Relaxed crystal structures

CaAsPO6 (P-6c2), relaxed in r2SCAN:
{"group": "P-6c2", "cell": {"a": 4.684, "c": 10.227}, "sites": [["Ca", "2b", 0, 0, 0.25], ["P", "2c", "1/3", "2/3", 0], ["As", "2e", "2/3", "1/3", 0], ["O", "12l", 0.3694, -0.0178, 0.0965]]}

CaGeSeO6 (P-6c2), relaxed in r2SCAN:
{"group": "P-6c2", "cell": {"a": 4.86, "c": 10.267}, "sites": [["Ca", "2b", 0, 0, 0.25], ["Se", "2c", "1/3", "2/3", 0], ["Ge", "2e", "2/3", "1/3", 0], ["O", "12l", 0.3686, -0.013, 0.1004]]}

CaAs2O6 (P63/mcm), relaxed in r2SCAN:
{"group": "P6_3/mcm", "cell": {"a": 4.836, "c": 20.487}, "sites": [["Ca", "2a", 0, 0, 0.25], ["Ca", "2b", 0, 0, 0], ["As", "8h", "1/3", "2/3", 0.1245], ["O", "12k", 0.3768, 0, 0.0742], ["O", "12k", 0.6237, 0, 0.1747]]}
